Relaxed structures from a DFT study of an adlayer of CH3 on Si-terminated NbSi2(10-12)

They can include metastable forms and reference structures, such as a clean host or a free molecule. Learned potentials proposed many of the starting structures, and made any amorphous part.

A slab (C15H45Nb27Si60), relaxed in rev-vdW-DF2 with the first 45 atoms held:
147
Lattice="14.3393 0 0 -4.658 10.7008 0 0 0 25" pbc="T T F"
Si 10.837 1.617 6
Si 6.56 2.243 6.037
Si -0.275 5.184 6
Si 9.787 5.81 6.037
Si 2.952 8.751 6
Si -1.325 9.377 6.037
Si 13.782 0.504 6.487
Si 2.67 4.071 6.487
Si 5.897 7.638 6.487
Nb 8.364 0.541 6.881
Si 4.105 1.081 6.863
Nb 11.592 4.108 6.881
Si 7.332 4.648 6.863
Nb 0.479 7.674 6.881
Si 10.559 8.215 6.863
Nb 0.284 2.986 7.313
Nb 3.511 6.553 7.313
Nb 6.738 10.12 7.313
Nb 1.702 0.082 7.744
Nb 4.929 3.648 7.744
Nb 8.156 7.215 7.744
Si 9.119 3.031 7.763
Si -1.993 6.598 7.763
Si 1.234 10.165 7.763
Si 12.238 1.901 8.138
Si 1.126 5.468 8.138
Si 4.353 9.035 8.138
Si 6.803 2.023 8.588
Si 2.526 2.649 8.626
Si 10.03 5.59 8.588
Si 5.753 6.216 8.626
Si -1.082 9.157 8.588
Si 8.981 9.783 8.626
Si 9.748 0.911 9.076
Si -1.364 4.478 9.076
Si 1.863 8.045 9.076
Nb 4.331 0.947 9.47
Si 0.071 1.487 9.451
Nb 7.558 4.514 9.47
Si 3.298 5.054 9.451
Nb 10.785 8.081 9.47
Si 6.525 8.621 9.451
Nb 10.589 3.393 9.901
Nb -0.523 6.96 9.901
Nb 2.704 10.526 9.901
Nb 12.002 0.493 10.262
Si 5.1 3.414 10.314
Nb 0.881 4.064 10.337
Si 8.293 7.027 10.322
Nb 4.128 7.617 10.326
Si -2.785 10.569 10.332
Si 8.216 2.282 10.712
Si 11.394 5.851 10.685
Si 0.341 9.428 10.702
Si 2.757 2.426 11.071
Si 1.76 6.682 11.191
Si 4.946 10.212 11.247
Si 12.85 3.026 11.292
Si 5.925 5.979 11.291
Si 9.202 9.608 11.259
Si 8.94 4.923 11.7
Si 5.736 1.297 11.755
Si -2.199 8.536 11.774
Nb 0.371 1.332 12.01
Nb 3.51 4.871 11.993
Si -0.851 5.47 12.037
Nb 6.77 8.536 11.975
Si 10.403 1.899 12.103
Si 2.533 9.018 12.249
Nb 6.598 3.748 12.397
Nb 9.805 7.346 12.361
Nb 3.333 0.263 12.457
Si 12.139 0.295 12.84
Nb 11.147 4.425 12.838
Nb 0.071 7.954 12.763
Nb 8.004 0.848 12.878
Si 4.482 7.649 12.924
Si 1.223 5.347 13.129
Si 4.324 2.654 13.245
Si 7.446 6.309 13.272
Si -3.643 9.893 13.408
Si 1.889 2.832 13.585
Si -2.23 6.768 13.609
Si 8.819 3.218 13.711
Si 0.982 10.275 13.7
H -1.292 4.007 14.047
H 3.876 5.121 13.971
C 4.117 6.21 14.155
Si 13.585 1.561 14.309
H 9.395 7.685 14.355
Si 4.583 9.648 14.352
H 11.609 2.913 14.482
C 9.584 8.79 14.549
H 6.301 3.777 14.571
H 8.573 9.208 14.639
H 3.199 0.258 14.656
C 12.661 3.188 14.7
C 5.383 3.142 14.783
H 10.485 5.14 14.756
H 5.023 6.112 14.76
H 3.318 6.56 14.806
H 0.643 7.244 14.844
C -2.302 10.246 14.802
C 0.902 6.144 14.858
C 9.74 4.342 15.021
H 7.757 1.03 15.054
C 8.426 1.918 15.177
C 7.195 6.463 15.209
H 11.164 0.339 15.291
H 0.045 5.64 15.319
H -1.873 9.347 15.253
H 5.756 2.285 15.351
H 4.781 3.784 15.442
H 6.486 7.276 15.415
H 1.729 0.067 15.541
C 1.967 3.115 15.508
H 8.931 4.938 15.458
H 2.584 8.383 15.454
H 10.071 8.751 15.533
H 1.747 6.083 15.556
C -2.162 6.86 15.558
C 5.999 10.114 15.584
C 0.87 10.474 15.639
H 9.311 1.576 15.725
H 12.7 3.536 15.745
H 6.833 5.55 15.707
H 8.14 6.756 15.69
H 6.768 9.333 15.667
H 7.842 2.591 15.825
H 10.181 3.72 15.809
H 2.691 3.905 15.755
C 3.549 8.801 15.761
H 4.716 0.472 15.884
H 0.993 3.422 15.92
H -1.946 5.851 15.943
H 2.28 2.193 16.023
H 11.195 7.148 15.959
H -1.407 7.542 15.973
H 6.437 0.126 16.138
C 13.721 0.917 16.107
H 0.603 9.503 16.084
H 4.151 8.01 16.24
H 9.309 10.561 16.237
H 3.367 9.562 16.535
H 12.754 1.098 16.602
H 0.134 1.516 16.642
H 5.556 10.246 16.586

A slab (C15H45Nb27Si60), relaxed in rev-vdW-DF2 with the first 45 atoms held:
147
Lattice="14.3393 0 0 -4.658 10.7008 0 0 0 25" pbc="T T F"
Si 10.837 1.617 6
Si 6.56 2.243 6.037
Si -0.275 5.184 6
Si 9.787 5.81 6.037
Si 2.952 8.751 6
Si -1.325 9.377 6.037
Si 13.782 0.504 6.487
Si 2.67 4.071 6.487
Si 5.897 7.638 6.487
Nb 8.364 0.541 6.881
Si 4.105 1.081 6.863
Nb 11.592 4.108 6.881
Si 7.332 4.648 6.863
Nb 0.479 7.674 6.881
Si 10.559 8.215 6.863
Nb 0.284 2.986 7.313
Nb 3.511 6.553 7.313
Nb 6.738 10.12 7.313
Nb 1.702 0.082 7.744
Nb 4.929 3.648 7.744
Nb 8.156 7.215 7.744
Si 9.119 3.031 7.763
Si -1.993 6.598 7.763
Si 1.234 10.165 7.763
Si 12.238 1.901 8.138
Si 1.126 5.468 8.138
Si 4.353 9.035 8.138
Si 6.803 2.023 8.588
Si 2.526 2.649 8.626
Si 10.03 5.59 8.588
Si 5.753 6.216 8.626
Si -1.082 9.157 8.588
Si 8.981 9.783 8.626
Si 9.748 0.911 9.076
Si -1.364 4.478 9.076
Si 1.863 8.045 9.076
Nb 4.331 0.947 9.47
Si 0.071 1.487 9.451
Nb 7.558 4.514 9.47
Si 3.298 5.054 9.451
Nb 10.785 8.081 9.47
Si 6.525 8.621 9.451
Nb 10.589 3.393 9.901
Nb -0.523 6.96 9.901
Nb 2.704 10.526 9.901
Nb 12 0.508 10.346
Si 5.096 3.409 10.314
Nb 0.884 4.055 10.313
Si 8.298 7.005 10.319
Nb 4.119 7.595 10.299
Si -2.756 10.576 10.341
Si 8.211 2.305 10.695
Si 11.39 5.858 10.681
Si 0.342 9.429 10.69
Si 2.731 2.396 11.113
Si 1.755 6.648 11.166
Si 9.171 9.577 11.231
Si 4.951 10.223 11.17
Si 12.859 3.082 11.295
Si 5.972 5.976 11.261
Si 8.921 4.928 11.725
Si 5.73 1.292 11.759
Si -2.172 8.498 11.779
Nb 0.332 1.385 12.035
Nb 3.514 4.874 12.002
Si -0.835 5.478 12.023
Nb 6.747 8.566 11.971
Si 10.389 1.929 12.1
Si 2.59 9.002 12.263
Nb 6.591 3.748 12.399
Nb 9.804 7.349 12.357
Nb 3.356 0.199 12.55
Nb 0.097 7.945 12.747
Nb 8.017 0.863 12.813
Nb 11.145 4.456 12.833
Si 4.493 7.433 12.82
Si 12.186 0.328 13.045
Si -3.698 9.867 13.15
Si 4.27 2.645 13.212
Si 1.22 5.501 13.199
Si 7.49 6.367 13.307
Si 1.851 3.164 13.606
Si -2.219 6.771 13.598
Si 8.81 3.195 13.713
Si 4.817 9.562 13.736
Si 1.047 10.209 13.681
H 3.763 5.129 14.069
H -1.062 4.289 14.195
C 4.264 6.126 14.204
H 11.896 3.065 14.307
Si -0.377 1.891 14.383
H 9.692 7.793 14.473
H 6.263 3.652 14.593
H 5.247 5.877 14.608
C 9.905 8.896 14.625
C -1.471 3.417 14.731
C 5.319 3.047 14.777
H 10.481 5.085 14.767
C 1.026 6.568 14.823
H 0.439 7.535 14.817
C 3.062 0.059 14.907
H 10.564 0.575 14.856
C 11.656 0.573 14.935
H 8.927 9.311 14.893
H 7.788 0.916 14.985
C 9.782 4.243 15.034
H 3.676 6.602 14.998
C 8.387 1.847 15.145
H 2.086 0.463 15.19
H 5.657 2.138 15.286
C 7.334 6.411 15.255
H 1.975 6.844 15.294
H -1.543 9.736 15.305
H 3.81 0.65 15.455
H 11.903 1.451 15.543
C 2.059 3.459 15.539
H 4.747 3.67 15.478
H 0.463 5.942 15.529
C -2.138 6.908 15.536
H 6.61 7.189 15.526
H -3.758 8.914 15.492
H 7.304 10.381 15.496
H 8.998 4.785 15.573
C 4.795 9.178 15.643
C 1.342 10.055 15.587
H 9.256 1.559 15.748
H 10.296 3.582 15.742
H 2.689 4.35 15.682
H 7.024 5.472 15.739
H 8.299 6.718 15.688
H 2.272 9.495 15.745
H 7.731 2.472 15.772
H 12.696 3.687 15.785
H -1.538 6.07 15.918
H -1.693 7.84 15.909
H 4.103 8.36 15.892
H 2.559 2.606 16.018
H 11.195 6.809 15.97
H 5.797 8.881 15.983
H 0.515 9.498 16.049
H 6.087 0.31 16.125
C -0.048 1.211 16.148
H 1.114 3.65 16.069
H 14.09 0.138 16.226
H 4.497 10.059 16.23
H 0.979 1.371 16.485
H -0.716 1.732 16.853

A slab (C15H45Nb27Si60), relaxed in rev-vdW-DF2 with the first 45 atoms held:
147
Lattice="14.3393 0 0 -4.658 10.7008 0 0 0 25" pbc="T T F"
Si 10.837 1.617 6
Si 6.56 2.243 6.037
Si -0.275 5.184 6
Si 9.787 5.81 6.037
Si 2.952 8.751 6
Si -1.325 9.377 6.037
Si 13.782 0.504 6.487
Si 2.67 4.071 6.487
Si 5.897 7.638 6.487
Nb 8.364 0.541 6.881
Si 4.105 1.081 6.863
Nb 11.592 4.108 6.881
Si 7.332 4.648 6.863
Nb 0.479 7.674 6.881
Si 10.559 8.215 6.863
Nb 0.284 2.986 7.313
Nb 3.511 6.553 7.313
Nb 6.738 10.12 7.313
Nb 1.702 0.082 7.744
Nb 4.929 3.648 7.744
Nb 8.156 7.215 7.744
Si 9.119 3.031 7.763
Si -1.993 6.598 7.763
Si 1.234 10.165 7.763
Si 12.238 1.901 8.138
Si 1.126 5.468 8.138
Si 4.353 9.035 8.138
Si 6.803 2.023 8.588
Si 2.526 2.649 8.626
Si 10.03 5.59 8.588
Si 5.753 6.216 8.626
Si -1.082 9.157 8.588
Si 8.981 9.783 8.626
Si 9.748 0.911 9.076
Si -1.364 4.478 9.076
Si 1.863 8.045 9.076
Nb 4.331 0.947 9.47
Si 0.071 1.487 9.451
Nb 7.558 4.514 9.47
Si 3.298 5.054 9.451
Nb 10.785 8.081 9.47
Si 6.525 8.621 9.451
Nb 10.589 3.393 9.901
Nb -0.523 6.96 9.901
Nb 2.704 10.526 9.901
Nb 11.998 0.473 10.288
Si 5.091 3.416 10.313
Nb 0.888 4.057 10.31
Si 8.288 7.024 10.334
Nb 4.126 7.6 10.316
Si -2.781 10.573 10.334
Si 8.206 2.296 10.68
Si 11.395 5.856 10.682
Si 0.316 9.434 10.679
Si 2.741 2.417 11.114
Si 5.966 5.968 11.246
Si 1.745 6.633 11.185
Si 4.951 10.229 11.225
Si 12.882 3.088 11.283
Si 9.216 9.592 11.263
Si 5.72 1.312 11.713
Si 8.932 4.926 11.705
Si -2.205 8.525 11.768
Nb 3.503 4.865 12.009
Si -0.83 5.476 12.035
Nb 6.738 8.547 12.011
Nb 0.353 1.357 12.053
Si 10.353 1.949 12.136
Si 2.461 8.97 12.177
Nb 3.381 0.22 12.433
Nb 6.596 3.753 12.402
Nb 9.81 7.341 12.366
Si 12.258 0.615 12.836
Nb 7.958 0.889 12.8
Nb 11.15 4.444 12.831
Si 4.484 7.422 12.847
Nb 0.069 7.966 12.75
Si 4.259 2.629 13.223
Si 1.199 5.481 13.238
Si 7.473 6.325 13.302
Si -3.557 9.931 13.413
Si 1.781 3.142 13.618
Si -2.215 6.763 13.599
Si 8.809 3.21 13.738
Si 1.018 10.266 13.707
Si 4.25 9.471 13.839
H -1.392 4.235 14.11
H 3.647 5.148 14.1
H 6.913 9.02 14.116
C 4.28 6.07 14.211
C 7.01 10.145 14.234
Si -0.525 1.894 14.35
H 9.551 7.647 14.375
H 5.262 5.712 14.518
H 3.261 0.448 14.649
H 6.284 3.662 14.583
C 9.861 8.715 14.619
H 6.04 10.558 14.554
H 11.698 2.995 14.701
C 5.353 3.032 14.769
C 12.727 3.381 14.798
H 10.47 5.145 14.751
C 1.073 6.6 14.828
H 0.445 7.54 14.814
C -2.204 10.395 14.805
H 7.908 0.931 15.005
C 9.725 4.353 15.028
H 8.925 9.135 14.98
H 3.812 6.575 15.066
H 7.668 10.241 15.104
C 8.516 1.853 15.161
H 2.049 6.927 15.199
H 5.724 2.13 15.27
C 7.251 6.476 15.252
H -1.748 9.53 15.295
H 1.787 0.209 15.511
H 4.778 3.64 15.483
H 8.922 4.955 15.463
C -2.084 6.813 15.544
H 6.481 7.228 15.465
H 10.522 8.57 15.481
H 9.46 1.537 15.628
C 1.996 3.313 15.561
H 0.585 5.998 15.608
H 8.181 6.84 15.715
C 4.249 9.121 15.736
C 1.03 10.28 15.661
H 10.168 3.74 15.822
H -1.506 3.768 15.825
H 2.727 4.11 15.77
H 6.958 5.546 15.763
H 7.928 2.432 15.892
H -1.465 5.962 15.856
H 4.811 0.133 16.028
H 2.37 2.382 16.015
H 11.267 6.68 16.01
H -1.627 7.721 15.961
H 5.067 8.448 16.029
H 3.297 8.648 16.017
H 0.942 9.253 16.047
H 6.58 0.029 16.119
C 13.846 1.117 16.104
H 1.065 3.599 16.075
H 14.21 0.087 16.19
H 4.344 10.049 16.32
H 12.82 1.158 16.51
H 0.125 1.748 16.761

A slab (C17H51Nb27Si60), relaxed in rev-vdW-DF2 with the first 45 atoms held:
155
Lattice="14.3393 0 0 -4.658 10.7008 0 0 0 25" pbc="T T F"
Si 10.837 1.617 6
Si 6.56 2.243 6.037
Si -0.275 5.184 6
Si 9.787 5.81 6.037
Si 2.952 8.751 6
Si -1.325 9.377 6.037
Si 13.782 0.504 6.487
Si 2.67 4.071 6.487
Si 5.897 7.638 6.487
Nb 8.364 0.541 6.881
Si 4.105 1.081 6.863
Nb 11.592 4.108 6.881
Si 7.332 4.648 6.863
Nb 0.479 7.674 6.881
Si 10.559 8.215 6.863
Nb 0.284 2.986 7.313
Nb 3.511 6.553 7.313
Nb 6.738 10.12 7.313
Nb 1.702 0.082 7.744
Nb 4.929 3.648 7.744
Nb 8.156 7.215 7.744
Si 9.119 3.031 7.763
Si -1.993 6.598 7.763
Si 1.234 10.165 7.763
Si 12.238 1.901 8.138
Si 1.126 5.468 8.138
Si 4.353 9.035 8.138
Si 6.803 2.023 8.588
Si 2.526 2.649 8.626
Si 10.03 5.59 8.588
Si 5.753 6.216 8.626
Si -1.082 9.157 8.588
Si 8.981 9.783 8.626
Si 9.748 0.911 9.076
Si -1.364 4.478 9.076
Si 1.863 8.045 9.076
Nb 4.331 0.947 9.47
Si 0.071 1.487 9.451
Nb 7.558 4.514 9.47
Si 3.298 5.054 9.451
Nb 10.785 8.081 9.47
Si 6.525 8.621 9.451
Nb 10.589 3.393 9.901
Nb -0.523 6.96 9.901
Nb 2.704 10.526 9.901
Nb 11.984 0.5 10.252
Si 5.072 3.452 10.33
Nb 0.903 4.061 10.334
Si 8.316 6.999 10.296
Nb 4.117 7.613 10.287
Si -2.823 10.58 10.373
Si 8.186 2.307 10.705
Si 11.431 5.868 10.666
Si 0.364 9.431 10.672
Si 4.961 10.213 11.124
Si 12.903 3.038 11.172
Si 9.211 9.603 11.243
Si 2.706 2.431 11.277
Si 5.982 6.015 11.255
Si 1.705 6.635 11.253
Si -2.134 8.448 11.636
Si 8.926 4.952 11.723
Si 5.735 1.345 11.838
Nb 6.781 8.538 11.907
Nb 3.563 4.972 11.97
Nb 0.241 1.294 12.136
Si 10.37 1.854 12.094
Si -0.724 5.443 12.187
Si 2.547 9.05 12.199
Nb 9.817 7.333 12.306
Nb 3.436 0.156 12.358
Nb 6.581 3.789 12.411
Nb 11.202 4.39 12.722
Si 12.218 0.161 12.787
Nb 8.081 0.862 12.819
Si 4.511 7.702 12.812
Nb 0.079 8.042 12.793
Si 4.186 2.772 13.235
Si 7.465 6.417 13.253
Si 1.361 4.783 13.408
H 1.578 2.304 13.534
H -0.198 2.922 13.557
Si -2.24 6.69 13.593
Si 1.099 10.348 13.628
Si 5.324 9.881 13.707
Si 12.16 2.248 13.805
C 0.846 3.035 13.958
H 3.925 5.361 14.003
Si 8.423 3.145 14.149
H 10.435 8.207 14.108
H -1.733 9.489 14.123
C 4.046 6.479 14.167
H 8.685 8.816 14.151
H 3.178 0.554 14.51
H 5.965 4.357 14.504
Si -3.957 10.62 14.527
H 3.115 6.813 14.63
C 9.675 8.859 14.624
H 9.488 5.349 14.724
C -2.091 10.347 14.744
H 10.817 4.125 14.772
C 9.712 4.303 14.948
H 4.841 6.516 14.921
H 8.216 0.604 14.989
H 0.771 2.831 15.031
C 6.749 3.728 14.992
H -0.165 7.633 14.98
C 3.829 2.703 15.136
H 1.613 8.018 15.134
C 7.327 6.672 15.173
C 8.601 1.609 15.296
H 2.764 2.534 15.329
H 7.281 7.755 15.307
H 6.254 2.852 15.411
C -2.38 6.937 15.512
C 1.234 10.56 15.541
H 9.645 1.462 15.572
H 4.097 3.672 15.578
C 0.766 7.476 15.579
H 9.604 8.446 15.642
C 5.487 9.486 15.6
H 4.383 1.923 15.672
C 12.034 1.958 15.694
Si 1.165 5.632 15.681
H 6.453 6.234 15.669
H 8.215 6.323 15.718
H 6.06 0.906 15.818
H 7.11 4.355 15.817
H 10.976 6.568 15.838
H -2.293 7.986 15.822
H 5.118 8.471 15.807
H -1.763 10.105 15.768
H 6.537 9.528 15.929
H 2.09 9.984 15.924
H 11.793 0.922 15.959
H 9.677 4.176 16.045
H -1.05 4.4 15.966
H -1.618 6.362 16.039
H 12.999 2.21 16.142
H 11.291 2.627 16.146
H 0.327 10.207 16.052
H 8.018 1.839 16.202
H 4.912 10.18 16.227
C 0.37 0.445 16.359
H 0.549 7.953 16.547
H 0.66 1.47 16.633
C -0.187 4.662 16.592
H 13.678 0.278 16.689
H 3.496 6.034 16.719
H -3.648 10.466 16.948
H 0.253 3.728 16.978
C 2.567 5.504 16.963
H 2.813 4.456 17.183
H -0.543 5.229 17.468
H 2.165 5.946 17.893

A slab (C17H51Nb27Si60), relaxed in rev-vdW-DF2 with the first 45 atoms held:
155
Lattice="14.3393 0 0 -4.658 10.7008 0 0 0 25" pbc="T T F"
Si 10.837 1.617 6
Si 6.56 2.243 6.037
Si -0.275 5.184 6
Si 9.787 5.81 6.037
Si 2.952 8.751 6
Si -1.325 9.377 6.037
Si 13.782 0.504 6.487
Si 2.67 4.071 6.487
Si 5.897 7.638 6.487
Nb 8.364 0.541 6.881
Si 4.105 1.081 6.863
Nb 11.592 4.108 6.881
Si 7.332 4.648 6.863
Nb 0.479 7.674 6.881
Si 10.559 8.215 6.863
Nb 0.284 2.986 7.313
Nb 3.511 6.553 7.313
Nb 6.738 10.12 7.313
Nb 1.702 0.082 7.744
Nb 4.929 3.648 7.744
Nb 8.156 7.215 7.744
Si 9.119 3.031 7.763
Si -1.993 6.598 7.763
Si 1.234 10.165 7.763
Si 12.238 1.901 8.138
Si 1.126 5.468 8.138
Si 4.353 9.035 8.138
Si 6.803 2.023 8.588
Si 2.526 2.649 8.626
Si 10.03 5.59 8.588
Si 5.753 6.216 8.626
Si -1.082 9.157 8.588
Si 8.981 9.783 8.626
Si 9.748 0.911 9.076
Si -1.364 4.478 9.076
Si 1.863 8.045 9.076
Nb 4.331 0.947 9.47
Si 0.071 1.487 9.451
Nb 7.558 4.514 9.47
Si 3.298 5.054 9.451
Nb 10.785 8.081 9.47
Si 6.525 8.621 9.451
Nb 10.589 3.393 9.901
Nb -0.523 6.96 9.901
Nb 2.704 10.526 9.901
Si 5.144 3.441 10.346
Nb 0.894 4.047 10.258
Si 8.313 6.997 10.324
Nb 4.118 7.626 10.301
Si -2.824 10.585 10.324
Nb 12.012 0.514 10.37
Si 8.228 2.292 10.694
Si 11.425 5.843 10.725
Si 0.261 9.426 10.675
Si 2.767 2.458 11.184
Si 5.994 5.967 11.213
Si 4.961 10.216 11.187
Si 12.822 3.104 11.252
Si 1.764 6.655 11.255
Si 9.156 9.581 11.276
Si 5.68 1.311 11.667
Si -2.194 8.498 11.695
Si 8.928 4.889 11.812
Nb 0.359 1.427 11.934
Nb 3.616 4.979 12.015
Nb 6.66 8.407 12.014
Si 2.334 9.007 11.98
Si 10.388 1.856 12.124
Si -0.761 5.496 12.159
Nb 3.358 0.223 12.371
Nb 9.823 7.329 12.396
Nb 6.633 3.587 12.557
Nb 7.906 0.931 12.841
Si 1.25 4.244 12.75
Nb 0.017 7.987 12.802
Nb 11.2 4.423 12.95
Si 4.167 2.718 13.145
Si 12.469 0.962 13.159
Si 4.263 9.124 13.218
Si -3.666 9.94 13.277
Si 7.555 6.408 13.371
H 8.055 9.205 13.554
Si 0.999 10.238 13.643
Si -2.297 6.853 13.71
Si 4.8 6.982 13.71
H 6.316 9.77 13.78
H 0.796 1.852 13.868
Si 9.158 3.083 13.861
C 0.623 2.98 13.967
H -0.452 3.193 13.986
C 7.383 9.993 13.978
H 1.591 7.655 14.26
H 3.139 0.62 14.435
H 5.914 4.601 14.369
Si 2.813 5.495 14.351
C 6.508 2.176 14.455
C 3.395 1.718 14.611
C 6.834 5.18 14.621
H 9.649 7.728 14.61
H 5.601 1.62 14.666
H -0.574 8.746 14.707
H 8.902 0.543 14.826
H 7.311 1.474 14.808
H 0.504 6.268 14.838
C 8.746 7.102 14.788
H 2.456 2.151 14.942
H 7.653 4.542 14.938
C 1.495 6.739 14.904
C 4.206 10.129 14.862
Si 12.023 2.583 14.959
H 0.997 3.139 14.982
C -1.38 8.021 14.971
H 10.792 4.898 15.144
H 7.498 9.91 15.066
H 6.572 2.927 15.248
C 11.527 5.724 15.23
C -3.985 10.164 15.198
H 14.207 0.2 15.33
H 8.053 7.779 15.312
H -2.164 8.697 15.333
H 5.129 9.878 15.394
H 4.057 1.667 15.485
H 6.54 5.715 15.527
H 9.037 6.289 15.461
H 3.363 9.815 15.482
C 1.025 10.175 15.613
C 4.955 7.25 15.666
H -3.086 10.586 15.675
C 8.988 3.097 15.846
H -1.963 5.378 15.821
H 10.994 6.494 15.807
H -1.011 7.421 15.811
H 10.072 9.259 15.755
H 1.628 7.099 15.937
H 5.852 7.862 15.864
H 1.368 9.186 15.947
H 10.578 0.661 16.023
H -0.463 4.146 16.033
H 4.13 4.064 16.015
C 3.182 4.621 16.007
H 4.085 7.808 16.041
H 0.002 10.294 16
H 6.308 0.233 16.101
H 9.099 2.08 16.237
C 11.384 1.339 16.293
C -1.077 3.281 16.312
H 8.044 3.469 16.261
H 9.788 3.707 16.29
H 2.373 3.913 16.252
H 5.033 6.34 16.269
H 12.263 0.731 16.57
H -0.408 2.472 16.65
H 3.198 5.364 16.817
H 11.087 1.894 17.194
H 12.646 3.567 17.181

A slab (C18H54Nb27Si60), relaxed in rev-vdW-DF2 with the first 45 atoms held:
159
Lattice="14.3393 0 0 -4.658 10.7008 0 0 0 25" pbc="T T F"
Si 10.837 1.617 6
Si 6.56 2.243 6.037
Si -0.275 5.184 6
Si 9.787 5.81 6.037
Si 2.952 8.751 6
Si -1.325 9.377 6.037
Si 13.782 0.504 6.487
Si 2.67 4.071 6.487
Si 5.897 7.638 6.487
Nb 8.364 0.541 6.881
Si 4.105 1.081 6.863
Nb 11.592 4.108 6.881
Si 7.332 4.648 6.863
Nb 0.479 7.674 6.881
Si 10.559 8.215 6.863
Nb 0.284 2.986 7.313
Nb 3.511 6.553 7.313
Nb 6.738 10.12 7.313
Nb 1.702 0.082 7.744
Nb 4.929 3.648 7.744
Nb 8.156 7.215 7.744
Si 9.119 3.031 7.763
Si -1.993 6.598 7.763
Si 1.234 10.165 7.763
Si 12.238 1.901 8.138
Si 1.126 5.468 8.138
Si 4.353 9.035 8.138
Si 6.803 2.023 8.588
Si 2.526 2.649 8.626
Si 10.03 5.59 8.588
Si 5.753 6.216 8.626
Si -1.082 9.157 8.588
Si 8.981 9.783 8.626
Si 9.748 0.911 9.076
Si -1.364 4.478 9.076
Si 1.863 8.045 9.076
Nb 4.331 0.947 9.47
Si 0.071 1.487 9.451
Nb 7.558 4.514 9.47
Si 3.298 5.054 9.451
Nb 10.785 8.081 9.47
Si 6.525 8.621 9.451
Nb 10.589 3.393 9.901
Nb -0.523 6.96 9.901
Nb 2.704 10.526 9.901
Si 5.088 3.44 10.334
Nb 0.896 4.042 10.272
Nb 4.121 7.608 10.264
Si -2.814 10.552 10.32
Nb 11.99 0.538 10.352
Si 8.347 7.01 10.387
Si 8.143 2.315 10.722
Si 0.334 9.445 10.671
Si 11.424 5.853 10.773
Si 12.895 3.202 11.136
Si 2.729 2.436 11.234
Si 1.733 6.609 11.183
Si 9.164 9.575 11.245
Si 4.978 10.234 11.198
Si 6.004 6.026 11.28
Si -2.191 8.468 11.677
Si 8.983 4.893 11.792
Si 5.677 1.315 11.869
Nb 0.327 1.356 11.963
Nb 3.564 4.945 11.955
Nb 6.727 8.508 11.967
Si 10.2 1.922 12.101
Si -0.754 5.452 12.129
Si 2.462 9.006 12.188
Nb 3.362 0.157 12.367
Nb 6.553 3.769 12.429
Nb 9.883 7.342 12.532
Nb 0.069 7.959 12.7
Nb 7.968 0.807 12.831
Si 1.267 4.351 12.827
Si 4.369 7.52 12.792
Si 12.369 1.769 12.909
Nb 11.329 4.392 12.961
Si 4.149 2.74 13.242
Si 7.494 6.375 13.302
Si -3.596 9.912 13.301
H 7.608 9.75 13.47
H 1.28 1.952 13.709
Si 0.967 10.229 13.694
Si 4.913 9.611 13.836
C 0.798 2.942 14.015
H 3.498 5.237 14.005
H -0.289 2.823 14.16
C 3.802 6.32 14.17
C 6.763 9.903 14.195
Si 8.13 2.917 14.334
H -1.158 8.445 14.328
H 11.517 0.286 14.42
H 9.585 4.902 14.437
H 9.091 8.064 14.403
H 3.208 0.448 14.553
H 10.462 3.27 14.644
H 5.848 4.292 14.604
Si -2.776 6.494 14.631
H -0.251 6.845 14.629
C 9.72 8.969 14.629
H 2.92 6.748 14.671
C -2.363 10.534 14.727
C 9.588 3.906 14.925
H 4.617 6.259 14.902
C -1.132 7.472 14.89
H 8.978 9.725 14.918
H 7.962 0.359 15.046
H 1.234 3.071 15.009
C 3.775 2.655 15.141
H 7.015 9.359 15.112
C 6.577 3.658 15.162
Si -1.685 4.18 15.177
C 7.328 6.527 15.227
H 1.608 0.507 15.264
H 2.755 2.334 15.347
C 8.334 1.346 15.41
H -2.061 9.739 15.418
H 0.623 5.332 15.473
H 7.528 7.571 15.5
H 10.323 8.738 15.508
H 6.024 2.827 15.594
H 3.916 3.649 15.591
H 6.334 6.274 15.614
C 4.5 8.989 15.625
C 0.939 10.264 15.623
H 9.383 1.215 15.706
H 4.423 1.941 15.664
H 8.06 5.91 15.761
H 3.457 8.673 15.756
H -0.964 7.787 15.932
H 5.146 8.137 15.883
H 9.67 4.066 16.01
H 6.946 4.292 15.976
H 1.617 9.483 16
H -0.067 10.027 15.995
H 5.902 0.52 16.066
C -0.138 4.865 16.115
H 7.73 1.519 16.315
H 4.713 9.79 16.35
H 11.233 2.422 16.443
H 9.809 6.453 16.547
C 10.895 6.587 16.465
C 12.101 3.063 16.639
H 0.325 4.044 16.681
H -0.532 5.598 16.842
H 12.959 2.404 16.858
H -3.203 7.574 16.893
H 11.369 5.845 17.127
Si 1.713 6.708 17.418
H 11.905 3.641 17.559
H 3.104 4.58 17.636
C 2.509 5.215 18.309
H -0.311 7.924 18.412
C 0.449 7.212 18.768
H 1.805 4.586 18.876
H 3.217 5.651 19.042
H -0.047 6.372 19.28
H 1.047 7.747 19.532
